Relaxed structures from a DFT study of Mo on Te's site beside a vacancy of Te across the layer in free-standing monolayer 2H-MoTe2

They can include metastable forms and reference structures, such as a clean host or a free molecule. Learned potentials proposed many of the starting structures, and made any amorphous part.

A slab (Mo37Te70, charge +1, net moment 3 μB), relaxed in r2SCAN+rVV10:
107
Lattice="21.2375 0 0 -10.6187 18.3922 0 0 0 20" pbc="T T F"
Te 3.451 2.025 8.181
Te 7.049 2.044 8.188
Te 10.62 2.044 8.183
Te 14.189 2.042 8.189
Te 17.787 2.026 8.185
Te -1.71 5.033 8.179
Te 1.71 5.037 8.18
Te 5.278 5.09 8.19
Te 8.84 5.102 8.173
Te 12.397 5.104 8.173
Te 15.963 5.091 8.184
Te -3.527 8.148 8.191
Te 3.527 8.147 8.188
Te 0.002 8.159 8.203
Te 7.069 8.171 8.173
Te 10.62 8.176 8.17
Te 14.168 8.168 8.171
Te -5.308 11.242 8.186
Te -1.769 11.232 8.189
Te 1.769 11.234 8.191
Te 5.312 11.242 8.184
Te 8.851 11.252 8.176
Te 12.386 11.253 8.175
Te -7.095 14.332 8.195
Te -3.547 14.31 8.191
Te 0.001 14.307 8.193
Te 3.548 14.308 8.192
Te 7.095 14.334 8.194
Te 10.621 14.348 8.188
Te -5.321 17.38 8.205
Te -1.776 17.373 8.192
Te 1.775 17.375 8.191
Te 5.322 17.378 8.198
Te -8.886 17.46 8.192
Te 8.886 17.461 8.196
Mo 3.524 0.006 10.006
Mo 7.075 0.006 9.99
Mo 10.618 0.005 9.982
Mo 14.168 -0.001 9.989
Mo 17.704 0.005 10.006
Mo 5.267 3.053 9.982
Mo 8.838 3.061 9.975
Mo 12.402 3.065 9.974
Mo 15.967 3.06 9.981
Mo -3.505 6.094 9.98
Mo -0.003 6.111 10.002
Mo 3.504 6.097 9.981
Mo 7.072 6.127 9.97
Mo 10.618 6.13 9.965
Mo 14.172 6.122 9.969
Mo -1.769 9.188 9.988
Mo 1.774 9.188 9.988
Mo 5.302 9.19 9.975
Mo 8.846 9.197 9.966
Mo 12.395 9.199 9.965
Mo 15.929 9.187 9.975
Mo -3.536 12.262 9.983
Mo -0.003 12.259 9.986
Mo 3.542 12.258 9.983
Mo 7.087 12.273 9.977
Mo 10.618 12.284 9.973
Mo 14.151 12.268 9.977
Mo -5.316 15.335 9.992
Mo -1.774 15.326 9.987
Mo 1.776 15.33 9.987
Mo 5.315 15.339 9.991
Mo -8.863 15.37 9.988
Mo 8.865 15.364 9.987
Mo 0.005 0.093 10.076
Mo -1.701 3.028 10.063
Mo 1.712 3.031 10.059
Mo 0.004 2.062 11.475
Te 3.49 2.035 11.823
Te 17.746 2.036 11.819
Te 7.06 2.054 11.777
Te 10.621 2.053 11.769
Te 14.178 2.052 11.774
Te -1.736 5.067 11.824
Te 1.734 5.068 11.823
Te 5.297 5.103 11.767
Te 8.846 5.11 11.764
Te 12.393 5.111 11.762
Te 15.943 5.103 11.77
Te -3.539 8.152 11.772
Te 0.002 8.174 11.785
Te 3.539 8.151 11.776
Te 7.078 8.171 11.765
Te 10.62 8.175 11.758
Te 14.159 8.168 11.765
Te -5.314 11.236 11.769
Te -1.772 11.235 11.782
Te 1.772 11.237 11.781
Te 5.317 11.237 11.771
Te 8.854 11.242 11.765
Te 12.383 11.242 11.766
Te -7.096 14.315 11.777
Te -3.544 14.303 11.783
Te 0.001 14.306 11.78
Te 3.545 14.302 11.781
Te 7.095 14.318 11.778
Te 10.621 14.322 11.779
Te -8.866 17.42 11.83
Te -5.306 17.373 11.79
Te -1.769 17.375 11.781
Te 1.769 17.377 11.781
Te 5.307 17.372 11.796
Te 8.865 17.42 11.824

A slab (Mo37Te70, charge +2), relaxed in HSE06:
107
Lattice="21.0747 0 0 -10.5374 18.2512 0 0 0 20" pbc="T T F"
Te 3.406 2.026 8.187
Te 6.99 2.038 8.195
Te 10.538 2.034 8.195
Te 14.085 2.037 8.196
Te 17.666 2.025 8.188
Te -1.702 4.982 8.188
Te 1.703 4.981 8.189
Te 5.243 5.056 8.197
Te 8.775 5.07 8.18
Te 12.3 5.07 8.18
Te 15.832 5.055 8.197
Te -3.503 8.077 8.196
Te 0 8.067 8.22
Te 3.503 8.078 8.198
Te 7.021 8.107 8.182
Te 10.537 8.112 8.179
Te 14.053 8.106 8.18
Te -1.758 11.139 8.195
Te 1.759 11.139 8.196
Te -5.274 11.151 8.195
Te 5.274 11.151 8.198
Te 8.784 11.159 8.182
Te 12.29 11.159 8.181
Te -7.051 14.221 8.195
Te -3.526 14.201 8.193
Te 0.001 14.195 8.202
Te 3.527 14.201 8.196
Te 7.051 14.221 8.199
Te 10.536 14.225 8.199
Te -1.767 17.246 8.193
Te 1.768 17.246 8.194
Te -8.832 17.329 8.187
Te -5.308 17.26 8.216
Te 5.309 17.26 8.221
Te 8.832 17.329 8.19
Mo 3.439 0.042 10.001
Mo 7.008 0.017 9.983
Mo 10.537 0.003 9.979
Mo 14.066 0.018 9.986
Mo 17.637 0.043 10.005
Mo 5.205 3.031 9.982
Mo 15.87 3.03 9.983
Mo 8.763 3.051 9.975
Mo 12.312 3.051 9.976
Mo -3.471 6.035 9.983
Mo 0 5.999 10.004
Mo 3.472 6.035 9.984
Mo 7.017 6.079 9.974
Mo 10.537 6.083 9.969
Mo 14.058 6.079 9.973
Mo -1.763 9.102 9.986
Mo 1.763 9.102 9.987
Mo 5.267 9.105 9.979
Mo 8.781 9.126 9.971
Mo 12.294 9.126 9.97
Mo 15.807 9.105 9.976
Mo -3.515 12.166 9.979
Mo 0 12.153 9.982
Mo 3.515 12.167 9.982
Mo 7.042 12.179 9.979
Mo 10.537 12.177 9.975
Mo 14.033 12.179 9.976
Mo -5.293 15.216 9.983
Mo -1.769 15.217 9.98
Mo 1.769 15.217 9.982
Mo 5.292 15.215 9.988
Mo -8.803 15.27 9.983
Mo 8.803 15.271 9.985
Mo 0 0.154 10.058
Mo -1.625 2.966 10.057
Mo 1.622 2.963 10.058
Mo -0.003 2.029 11.548
Te 3.439 2.034 11.817
Te 7 2.041 11.767
Te 10.537 2.038 11.757
Te 14.073 2.042 11.77
Te 17.636 2.036 11.82
Te -1.726 5.003 11.819
Te 1.725 5.002 11.819
Te 5.259 5.063 11.763
Te 8.78 5.074 11.764
Te 12.295 5.075 11.764
Te 15.816 5.064 11.762
Te -3.513 8.084 11.77
Te -0.001 8.088 11.764
Te 3.512 8.084 11.771
Te 7.029 8.107 11.765
Te 10.538 8.111 11.759
Te 14.046 8.108 11.764
Te -5.277 11.149 11.757
Te -1.761 11.144 11.77
Te 1.76 11.144 11.772
Te 5.277 11.149 11.76
Te 8.787 11.152 11.766
Te 12.289 11.152 11.764
Te -7.048 14.21 11.769
Te -3.523 14.197 11.769
Te -0.001 14.196 11.762
Te 3.522 14.197 11.772
Te 7.049 14.209 11.772
Te 10.538 14.206 11.763
Te -5.289 17.249 11.761
Te -1.763 17.246 11.769
Te 1.762 17.247 11.771
Te -8.823 17.298 11.818
Te 5.289 17.25 11.764
Te 8.825 17.299 11.821

A slab (Mo37Te70, charge +1, net moment 1 μB), relaxed in HSE06:
107
Lattice="21.0747 0 0 -10.5374 18.2512 0 0 0 20" pbc="T T F"
Te 3.471 1.995 8.161
Te 7.009 2.028 8.211
Te 10.537 2.027 8.205
Te 14.065 2.028 8.211
Te 17.603 1.995 8.161
Te -1.716 4.97 8.228
Te 1.716 4.97 8.228
Te 5.255 5.055 8.207
Te 8.779 5.073 8.197
Te 12.295 5.073 8.197
Te 15.82 5.054 8.207
Te -3.505 8.075 8.223
Te 0 8.086 8.22
Te 3.505 8.075 8.223
Te 7.023 8.115 8.205
Te 10.537 8.123 8.201
Te 14.051 8.114 8.205
Te -1.759 11.134 8.221
Te 1.759 11.134 8.221
Te -5.277 11.155 8.22
Te 5.277 11.155 8.22
Te 8.786 11.175 8.211
Te 12.288 11.175 8.211
Te -7.053 14.233 8.228
Te -3.521 14.192 8.219
Te 0 14.185 8.22
Te 3.521 14.192 8.219
Te 7.052 14.233 8.228
Te 10.537 14.248 8.228
Te -5.285 17.241 8.229
Te -1.76 17.233 8.211
Te 1.76 17.233 8.211
Te 5.284 17.241 8.229
Te -8.832 17.36 8.238
Te 8.832 17.361 8.238
Mo 3.497 0.036 10.02
Mo 7.022 0.002 10
Mo 10.537 -0.002 9.995
Mo 14.053 0.002 10.001
Mo 17.577 0.036 10.02
Mo 5.231 3.032 9.99
Mo 8.776 3.048 9.989
Mo 12.298 3.048 9.989
Mo 15.844 3.032 9.99
Mo 0 6.047 10.008
Mo 3.496 6.028 10.001
Mo 17.579 6.028 10.002
Mo 7.021 6.079 9.989
Mo 10.537 6.09 9.986
Mo 14.053 6.079 9.989
Mo -1.752 9.096 10.008
Mo 1.751 9.096 10.008
Mo 5.267 9.113 9.999
Mo 8.783 9.135 9.992
Mo 12.292 9.135 9.993
Mo 15.807 9.113 10
Mo -3.515 12.16 10.005
Mo 0 12.151 10.005
Mo 3.515 12.16 10.005
Mo 7.038 12.186 10.004
Mo 10.537 12.196 10.003
Mo 14.036 12.186 10.004
Mo -5.278 15.214 10.01
Mo -1.76 15.206 10.003
Mo 1.76 15.206 10.003
Mo 5.277 15.214 10.01
Mo -8.803 15.282 10.015
Mo 8.803 15.282 10.015
Mo 0 0.211 10.109
Mo 1.722 2.902 10.051
Mo 19.353 2.902 10.051
Mo -0.001 2.138 11.542
Te 3.496 2.021 11.839
Te 7.016 2.037 11.776
Te 10.537 2.033 11.775
Te 14.058 2.037 11.776
Te 17.579 2.021 11.839
Te -1.722 4.986 11.805
Te 1.722 4.986 11.805
Te 5.273 5.057 11.78
Te 8.783 5.074 11.776
Te 12.291 5.074 11.776
Te 15.801 5.057 11.781
Te -3.513 8.075 11.785
Te 0 8.089 11.799
Te 3.513 8.075 11.784
Te 7.03 8.109 11.78
Te 10.537 8.117 11.778
Te 14.045 8.109 11.781
Te -5.278 11.15 11.785
Te -1.76 11.136 11.791
Te 1.76 11.136 11.791
Te 5.278 11.15 11.784
Te 8.787 11.163 11.787
Te 12.288 11.163 11.787
Te -7.046 14.22 11.793
Te -3.515 14.19 11.793
Te 0 14.187 11.788
Te 3.515 14.19 11.793
Te 7.045 14.221 11.793
Te 10.537 14.228 11.795
Te -5.264 17.24 11.791
Te -1.755 17.239 11.788
Te 1.754 17.239 11.788
Te 5.264 17.24 11.791
Te -8.806 17.326 11.836
Te 8.806 17.326 11.836

A slab (Mo37Te70), relaxed in HSE06:
107
Lattice="21.0747 0 0 -10.5374 18.2512 0 0 0 20" pbc="T T F"
Te 17.576 1.927 8.14
Te 8.701 17.303 8.141
Te 7.012 2.037 8.236
Te 10.54 2.024 8.219
Te 14.058 2.011 8.223
Te 3.462 2.064 8.202
Te 1.762 5.003 8.206
Te 15.872 5.029 8.241
Te 5.295 5.085 8.2
Te 8.812 5.081 8.209
Te 12.331 5.071 8.219
Te 0.009 8.063 8.245
Te 3.514 8.094 8.236
Te 7.05 8.134 8.209
Te 10.572 8.132 8.215
Te 14.087 8.106 8.239
Te 1.739 11.129 8.237
Te 5.267 11.157 8.22
Te 8.801 11.187 8.219
Te 12.307 11.19 8.239
Te -0.034 14.175 8.241
Te 3.481 14.176 8.224
Te 7.015 14.212 8.223
Te 10.535 14.276 8.242
Te -1.784 17.233 8.236
Te 1.724 17.219 8.224
Te 5.23 17.215 8.234
Te -5.304 17.269 8.244
Te -1.625 4.84 8.335
Te -3.473 8.021 8.272
Te -5.276 11.15 8.259
Te -1.773 11.114 8.264
Te -3.555 14.2 8.264
Te -7.084 14.277 8.272
Te -8.914 17.471 8.337
Mo 7.003 0.005 10.026
Mo 3.548 0.119 10.049
Mo 12.302 3.041 10.004
Mo 15.84 2.993 10.004
Mo 5.25 3.09 10.003
Mo 8.792 3.056 10.001
Mo -3.441 5.966 10.046
Mo 3.545 6.042 10.004
Mo 0.116 6.051 10.049
Mo 7.053 6.1 9.992
Mo 10.569 6.098 9.998
Mo 14.091 6.063 10.015
Mo -5.24 9.098 10.037
Mo -1.733 9.066 10.046
Mo 1.75 9.102 10.027
Mo 5.286 9.127 10.002
Mo 8.809 9.147 9.998
Mo 12.317 9.14 10.014
Mo -0.01 12.148 10.031
Mo -7.035 12.207 10.037
Mo -3.528 12.158 10.041
Mo 3.501 12.151 10.013
Mo 7.028 12.176 10.004
Mo 10.54 12.215 10.015
Mo -1.777 15.21 10.03
Mo 1.729 15.193 10.018
Mo 5.236 15.187 10.01
Mo -8.847 15.332 10.046
Mo -5.307 15.259 10.045
Mo 8.756 15.265 10.005
Mo -0.019 18.249 10.013
Mo 3.477 18.235 10.01
Mo 6.99 18.233 10.025
Mo 20.76 0.215 10.065
Mo 19.343 2.665 10.063
Mo 1.723 3.016 10.083
Mo 0.026 2.047 11.551
Te 10.538 2.034 11.79
Te 14.049 2.016 11.789
Te 3.514 2.093 11.85
Te 7.021 2.058 11.784
Te -1.604 4.829 11.794
Te 1.812 5.033 11.848
Te 15.84 5.014 11.803
Te 5.317 5.097 11.798
Te 8.809 5.087 11.782
Te 12.315 5.069 11.79
Te -3.481 8.024 11.817
Te 0.026 8.077 11.841
Te 3.537 8.091 11.785
Te 7.053 8.127 11.782
Te 10.558 8.124 11.79
Te 14.067 8.097 11.804
Te -5.281 11.147 11.818
Te -1.764 11.122 11.816
Te 1.756 11.134 11.81
Te 5.275 11.151 11.791
Te 8.791 11.174 11.791
Te 12.289 11.177 11.804
Te -3.542 14.203 11.816
Te -0.022 14.182 11.812
Te 3.487 14.174 11.803
Te 7.014 14.202 11.789
Te -7.085 14.268 11.817
Te 10.507 14.255 11.803
Te -1.772 17.245 11.81
Te 1.725 17.225 11.803
Te 5.214 17.206 11.798
Te -5.282 17.276 11.841
Te -8.912 17.495 11.793
Te 17.547 1.957 11.86
Te 8.711 17.261 11.86

A slab (Mo37Te70, net moment 2 μB), relaxed in HSE06:
107
Lattice="21.0747 0 0 -10.5374 18.2512 0 0 0 20" pbc="T T F"
Te 3.422 2.013 8.198
Te 6.994 2.03 8.205
Te 10.538 2.028 8.196
Te 14.08 2.03 8.204
Te 17.649 2.012 8.195
Te -1.7 5.002 8.194
Te 1.698 4.998 8.198
Te 5.239 5.052 8.2
Te 8.773 5.065 8.187
Te 12.302 5.066 8.187
Te 15.836 5.052 8.199
Te -3.499 8.084 8.204
Te 0 8.102 8.207
Te 3.499 8.083 8.205
Te 7.018 8.106 8.187
Te 10.538 8.112 8.182
Te 14.057 8.107 8.187
Te -1.756 11.148 8.2
Te 1.758 11.147 8.2
Te -5.269 11.154 8.196
Te 5.27 11.153 8.196
Te 8.783 11.163 8.187
Te 12.293 11.163 8.187
Te -7.042 14.222 8.205
Te -3.517 14.198 8.2
Te 0.001 14.195 8.202
Te 3.519 14.197 8.201
Te 7.044 14.221 8.205
Te 10.538 14.231 8.201
Te -5.276 17.242 8.207
Te -1.76 17.24 8.2
Te 1.761 17.24 8.2
Te 5.277 17.241 8.208
Te -8.813 17.323 8.199
Te 8.813 17.323 8.198
Mo 3.51 0.003 10.002
Mo 7.018 -0.001 9.99
Mo 10.538 0.001 9.984
Mo 14.057 0 9.99
Mo 17.566 0.003 10.002
Mo 5.224 3.038 9.987
Mo 8.772 3.043 9.978
Mo 12.303 3.043 9.978
Mo 15.85 3.037 9.987
Mo -3.487 6.048 9.986
Mo 3.487 6.047 9.987
Mo -0.001 6.078 10.001
Mo 7.014 6.077 9.975
Mo 10.538 6.083 9.97
Mo 14.061 6.077 9.974
Mo -5.265 9.117 9.978
Mo -1.752 9.119 9.989
Mo 1.753 9.118 9.99
Mo 5.265 9.117 9.978
Mo 8.781 9.126 9.97
Mo 12.295 9.126 9.97
Mo -7.03 12.175 9.978
Mo -3.513 12.166 9.984
Mo 0.001 12.164 9.986
Mo 3.515 12.166 9.984
Mo 7.031 12.175 9.979
Mo 10.538 12.181 9.975
Mo -5.272 15.216 9.99
Mo -1.758 15.211 9.987
Mo 1.76 15.21 9.987
Mo 5.273 15.216 9.99
Mo -8.799 15.251 9.988
Mo 8.8 15.252 9.989
Mo -0.001 0.094 10.073
Mo -1.681 2.999 10.069
Mo 1.674 2.993 10.073
Mo -0.007 2.032 11.495
Te 3.468 2.014 11.817
Te 7.006 2.036 11.766
Te 10.538 2.034 11.763
Te 14.069 2.036 11.766
Te 17.607 2.014 11.816
Te -1.722 5.039 11.815
Te 1.721 5.037 11.816
Te 5.259 5.064 11.768
Te 8.779 5.071 11.759
Te 12.297 5.072 11.759
Te 15.816 5.064 11.767
Te -3.51 8.091 11.765
Te 0 8.117 11.782
Te 3.511 8.09 11.766
Te 7.026 8.108 11.759
Te 10.538 8.111 11.756
Te 14.05 8.108 11.759
Te 5.275 11.15 11.763
Te -5.274 11.15 11.763
Te -1.759 11.152 11.773
Te 1.76 11.151 11.773
Te 8.785 11.155 11.76
Te 12.291 11.155 11.76
Te -7.041 14.208 11.767
Te -3.515 14.193 11.773
Te 0.001 14.195 11.771
Te 3.516 14.193 11.773
Te 7.042 14.207 11.767
Te 10.538 14.207 11.768
Te -5.263 17.234 11.783
Te -1.755 17.24 11.773
Te 1.756 17.24 11.773
Te 5.264 17.235 11.783
Te -8.791 17.285 11.816
Te 8.791 17.285 11.818

A slab (Mo37Te70), relaxed in HSE06:
107
Lattice="21.0747 0 0 -10.5374 18.2512 0 0 0 20" pbc="T T F"
Te -8.701 17.298 8.139
Te 3.484 1.943 8.159
Te 7.009 2.017 8.226
Te 10.528 2.027 8.221
Te 14.052 2.035 8.238
Te 17.592 2.055 8.188
Te -1.757 4.992 8.22
Te 5.21 5.036 8.242
Te 8.745 5.075 8.222
Te 12.263 5.083 8.211
Te 15.781 5.083 8.203
Te -3.514 8.089 8.234
Te -0.006 8.063 8.245
Te 6.992 8.112 8.239
Te 10.505 8.135 8.217
Te 14.026 8.134 8.212
Te -1.742 11.127 8.238
Te -5.267 11.154 8.22
Te 8.768 11.195 8.241
Te 12.274 11.188 8.218
Te -7.016 14.211 8.224
Te -3.486 14.176 8.223
Te 0.026 14.175 8.239
Te 10.537 14.279 8.24
Te -5.235 17.22 8.233
Te -1.733 17.221 8.225
Te 1.77 17.233 8.235
Te 5.281 17.262 8.234
Te 1.648 4.864 8.318
Te 3.48 8.035 8.27
Te 1.77 11.118 8.259
Te 5.276 11.157 8.257
Te 3.546 14.2 8.263
Te 7.08 14.282 8.271
Te 8.899 17.477 8.339
Mo 10.547 -0.001 10.013
Mo 14.056 -0.001 10.026
Mo 17.491 0.108 10.046
Mo 5.231 3.004 10.009
Mo 8.767 3.044 10.006
Mo 12.275 3.059 10.003
Mo 15.817 3.087 10.003
Mo -0.086 6.043 10.045
Mo 3.45 5.98 10.044
Mo 17.533 6.043 10.006
Mo 6.986 6.071 10.017
Mo 10.508 6.102 10.001
Mo 14.022 6.1 9.994
Mo -1.752 9.095 10.026
Mo 1.734 9.075 10.043
Mo 5.245 9.107 10.036
Mo 8.76 9.144 10.015
Mo 12.266 9.15 10
Mo 15.793 9.125 10.003
Mo 0.009 12.147 10.029
Mo -7.028 12.174 10.005
Mo -3.504 12.151 10.013
Mo 3.523 12.158 10.04
Mo 7.032 12.214 10.036
Mo 10.537 12.219 10.015
Mo -5.239 15.191 10.01
Mo -1.736 15.193 10.018
Mo 1.767 15.21 10.03
Mo -8.758 15.266 10.003
Mo 5.298 15.26 10.044
Mo 8.843 15.333 10.044
Mo -6.995 18.236 10.024
Mo -3.484 18.239 10.012
Mo 0.308 0.211 10.06
Mo 1.719 2.711 10.077
Mo 19.325 2.977 10.08
Mo -0.048 2.028 11.549
Te 7.02 2.02 11.792
Te 10.53 2.036 11.792
Te 14.045 2.055 11.783
Te 1.63 4.862 11.808
Te -1.799 5.017 11.838
Te 5.239 5.025 11.806
Te 8.761 5.073 11.792
Te 12.266 5.088 11.785
Te 15.759 5.094 11.798
Te 3.486 8.038 11.815
Te -3.535 8.087 11.789
Te -0.022 8.075 11.835
Te 7.01 8.105 11.806
Te 10.518 8.128 11.792
Te 14.023 8.128 11.783
Te -5.275 11.149 11.792
Te -1.757 11.131 11.807
Te 1.762 11.126 11.817
Te 5.281 11.155 11.818
Te 8.786 11.184 11.803
Te 12.283 11.177 11.792
Te -7.016 14.202 11.788
Te -3.492 14.174 11.803
Te 0.015 14.181 11.812
Te 3.535 14.203 11.813
Te 7.081 14.274 11.815
Te 10.565 14.259 11.802
Te -5.221 17.21 11.798
Te -1.734 17.226 11.803
Te 1.759 17.244 11.811
Te 5.262 17.269 11.848
Te 8.899 17.501 11.784
Te 3.519 1.964 11.861
Te 17.541 2.083 11.857
Te -8.715 17.263 11.86

A slab (Mo37Te70, charge -1, net moment 1 μB), relaxed in r2SCAN+rVV10:
107
Lattice="21.2375 0 0 -10.6187 18.3922 0 0 0 20" pbc="T T F"
Te 17.651 1.95 8.103
Te 3.61 1.987 8.097
Te 7.1 2.03 8.223
Te 10.624 2.031 8.206
Te 14.146 2.024 8.211
Te 5.299 5.099 8.203
Te 8.856 5.115 8.203
Te 12.396 5.112 8.207
Te 15.958 5.084 8.214
Te 3.512 8.117 8.249
Te 0 8.172 8.194
Te 7.073 8.186 8.227
Te 10.625 8.202 8.214
Te 14.173 8.185 8.228
Te 5.307 11.234 8.238
Te -5.321 11.251 8.244
Te 8.856 11.284 8.23
Te 12.385 11.292 8.238
Te -3.55 14.3 8.247
Te -0.006 14.279 8.236
Te 3.531 14.286 8.234
Te 7.086 14.342 8.245
Te -1.762 17.349 8.221
Te 1.761 17.345 8.223
Te -5.296 17.361 8.221
Te 5.295 17.351 8.24
Te 8.844 17.507 8.228
Te -1.687 4.925 8.308
Te 1.701 4.909 8.331
Te -3.512 8.122 8.254
Te -1.779 11.215 8.253
Te 1.768 11.21 8.254
Te -7.123 14.39 8.257
Te 10.617 14.413 8.255
Te -8.945 17.636 8.347
Mo 17.657 0.024 10.039
Mo 3.656 0.088 10.042
Mo 1.848 2.732 10.036
Mo 19.412 2.74 10.02
Mo 15.935 3.027 9.987
Mo 5.306 3.061 9.987
Mo 8.873 3.071 10
Mo 12.384 3.063 10.001
Mo 3.545 6.053 10.021
Mo 7.084 6.12 10
Mo 10.624 6.146 9.998
Mo 14.168 6.118 10.002
Mo 17.717 6.051 10.021
Mo -5.295 9.189 10.027
Mo -1.741 9.163 10.042
Mo 1.743 9.155 10.042
Mo 5.291 9.181 10.024
Mo 8.856 9.221 10.011
Mo 12.391 9.22 10.013
Mo -0.006 12.245 10.038
Mo -7.089 12.31 10.032
Mo -3.548 12.256 10.036
Mo 3.541 12.252 10.033
Mo 7.079 12.278 10.028
Mo 10.613 12.325 10.027
Mo -5.311 15.349 10.039
Mo -1.763 15.317 10.03
Mo 1.761 15.307 10.028
Mo 5.288 15.315 10.033
Mo 8.832 15.417 10.035
Mo -8.877 15.459 10.048
Mo -3.522 18.366 10.016
Mo 0.001 18.384 10.012
Mo 3.518 18.379 10.015
Mo 21.053 0.302 10.133
Mo 0.005 6.235 10.055
Mo -0.024 2.315 11.52
Te 7.097 2.047 11.78
Te 10.624 2.043 11.8
Te 14.149 2.042 11.793
Te -1.692 4.908 11.771
Te 1.716 4.903 11.761
Te 5.327 5.089 11.802
Te 8.861 5.115 11.793
Te 12.39 5.112 11.79
Te 15.931 5.073 11.792
Te -3.524 8.111 11.809
Te 3.526 8.107 11.811
Te 7.084 8.171 11.795
Te 10.623 8.188 11.798
Te 14.161 8.169 11.798
Te -5.324 11.243 11.819
Te -1.781 11.22 11.826
Te 1.773 11.216 11.822
Te 5.312 11.227 11.818
Te 8.856 11.266 11.812
Te 12.38 11.274 11.809
Te -3.543 14.303 11.824
Te -0.005 14.289 11.828
Te 3.527 14.289 11.83
Te 7.082 14.33 11.82
Te -7.116 14.376 11.824
Te 10.609 14.393 11.817
Te -5.271 17.372 11.846
Te -1.756 17.365 11.817
Te 1.757 17.36 11.814
Te 5.272 17.357 11.82
Te -8.908 17.604 11.811
Te 3.615 2.037 11.882
Te 17.658 2.009 11.865
Te 0.001 8.185 11.903
Te 8.826 17.465 11.878

A slab (Mo37Te70, charge -1, net moment 1 μB), relaxed in r2SCAN+rVV10:
107
Lattice="21.2375 0 0 -10.6187 18.3922 0 0 0 20" pbc="T T F"
Te 1.862 5.371 7.848
Te -0.012 8.254 8.031
Te 17.693 1.951 8.141
Te -1.667 4.84 8.133
Te 10.613 2.031 8.195
Te 14.158 2.019 8.199
Te 15.944 5.045 8.156
Te 5.369 5.072 8.161
Te 8.869 5.109 8.219
Te 12.399 5.1 8.193
Te -3.522 8.112 8.161
Te 3.594 8.211 8.166
Te 7.103 8.189 8.217
Te 10.638 8.194 8.201
Te 14.168 8.171 8.194
Te -1.798 11.248 8.187
Te -5.334 11.26 8.208
Te 1.767 11.256 8.179
Te 5.324 11.262 8.195
Te 8.864 11.274 8.229
Te 12.389 11.285 8.238
Te -3.591 14.334 8.247
Te -0.036 14.311 8.199
Te 3.514 14.297 8.204
Te 7.078 14.322 8.226
Te 5.26 17.337 8.197
Te 1.733 17.356 8.208
Te 8.797 17.424 8.151
Te 7.027 2.04 8.285
Te -7.143 14.402 8.292
Te 10.622 14.382 8.256
Te -5.382 17.428 8.275
Te -1.82 17.381 8.253
Te -8.961 17.591 8.431
Te 3.176 2.185 8.728
Mo 0.561 3.313 9.116
Mo 0.046 6.222 9.776
Mo 17.742 6.018 9.913
Mo 3.643 6.107 9.906
Mo -1.736 9.152 9.933
Mo 1.735 9.169 9.921
Mo 10.608 0.006 10.011
Mo 20.905 0.242 10.049
Mo 19.513 2.656 9.952
Mo 15.961 3.023 9.978
Mo 8.885 3.058 10.009
Mo 12.392 3.052 9.986
Mo 7.078 6.131 10
Mo 10.647 6.15 9.994
Mo 14.198 6.102 9.968
Mo -5.282 9.179 9.967
Mo 5.321 9.232 9.99
Mo 8.879 9.212 10.006
Mo 12.402 9.204 10
Mo -7.081 12.294 10.032
Mo -3.56 12.25 10
Mo -0.014 12.258 9.977
Mo 3.539 12.251 9.989
Mo 7.069 12.271 10.014
Mo 10.613 12.311 10.032
Mo -1.781 15.317 10.023
Mo 1.737 15.309 10
Mo 5.274 15.317 10.004
Mo 8.828 15.377 10.023
Mo 3.513 18.367 9.997
Mo 7.018 18.357 10
Mo 5.34 3.168 10.093
Mo -5.332 15.378 10.066
Mo 12.313 15.422 10.087
Mo -3.58 18.376 10.078
Mo -6.977 18.388 10.221
Mo 1.381 1.893 10.876
Te 1.709 4.722 11.269
Te -1.635 4.903 11.569
Te 15.996 5.074 11.744
Te -3.487 8.072 11.707
Te 0.014 8.082 11.724
Te 3.51 8.132 11.715
Te 1.754 11.192 11.746
Te 10.645 2.046 11.805
Te 14.172 2.034 11.774
Te 17.719 1.973 11.849
Te 7.137 2.073 11.833
Te 8.872 5.124 11.783
Te 12.425 5.106 11.771
Te 5.305 5.18 11.839
Te 7.088 8.193 11.781
Te 10.645 8.182 11.799
Te 14.198 8.152 11.761
Te -5.304 11.208 11.791
Te -1.77 11.181 11.752
Te 5.296 11.242 11.805
Te 8.846 11.254 11.807
Te 12.39 11.251 11.806
Te -3.547 14.277 11.812
Te -0.014 14.271 11.801
Te 3.508 14.281 11.792
Te 7.057 14.318 11.801
Te -7.124 14.352 11.839
Te 10.572 14.352 11.844
Te 5.255 17.345 11.804
Te -1.758 17.361 11.821
Te 1.75 17.353 11.796
Te 8.765 17.412 11.86
Te -9.031 17.595 11.866
Te -5.248 17.321 11.967
Te 3.811 1.993 12.152
